Relaxed point defects in K2Ag2Zn15 (R-3m)

Each is one defect in a periodic cell, named by the atoms that it adds and removes. Nearby atoms may have rearranged, and its site needn't be the most stable one. Unless it was free, the lattice is the bulk crystal's, which may come from another functional.

One Zn vacancy (Ag6K6Zn44), relaxed in r2SCAN:
56
Lattice="-4.6275 -8.015 0 -4.6275 8.015 0 0 0 -13.0403" pbc="T T T"
Zn -5.965 -5.679 -13.038
Zn -2.692 -0.009 -13.038
K -4.619 -2.677 -12.799
Ag -0.005 0.003 -11.614
Zn -4.612 0.073 -11.076
Zn -2.369 3.958 -11.076
Zn -6.897 3.982 -11.03
Zn -6.939 1.349 -10.887
Zn -4.638 5.335 -10.887
Zn -2.306 1.331 -10.849
Zn -4.625 -5.416 -10.66
Zn -7.004 -1.299 -10.688
Zn -2.249 -1.301 -10.66
Ag -4.624 2.67 -10.13
K -4.703 -2.628 -8.895
Zn -5.859 0.501 -8.757
Zn -3.364 4.824 -8.757
Zn -3.213 0.302 -8.653
Zn -1.868 2.631 -8.653
Zn -7.366 2.694 -8.686
Zn -6.016 5.032 -8.686
K -9.081 -0.1 -8.308
Ag -4.598 2.654 -7.326
Zn -4.674 -5.246 -6.685
Zn -2.421 -1.344 -6.685
Zn -2.401 -3.957 -6.536
Zn -6.976 -3.923 -6.543
Zn -4.718 -0.012 -6.543
Zn -2.372 1.37 -6.312
Zn -6.806 1.468 -6.3
Zn -4.674 5.161 -6.3
Ag -4.73 -2.612 -5.724
K -9.204 -0.029 -4.648
Zn -5.976 -5.008 -4.375
Zn -3.299 -4.996 -4.352
Zn -7.311 -2.678 -4.377
Zn -1.951 -2.66 -4.352
Zn -5.963 -0.345 -4.377
Zn -3.278 -0.335 -4.375
K -4.631 2.674 -4.097
Ag -4.612 -2.681 -2.948
Zn -6.99 1.291 -2.362
Zn -2.237 1.291 -2.384
Zn -4.614 5.408 -2.362
Zn -4.625 -5.352 -2.181
Zn -6.925 -1.345 -2.206
Zn -2.305 -1.334 -2.181
Zn -6.871 -3.982 -2.002
Zn -2.368 -3.976 -2.003
Zn -4.614 -0.073 -2.002
Ag -9.248 -0.004 -1.399
K -4.628 2.672 -0.254
Zn -7.905 -2.306 -0.013
Zn -6.583 -0.016 -0.013
Zn -7.917 2.305 -0.007
Zn -5.954 5.704 -0.007
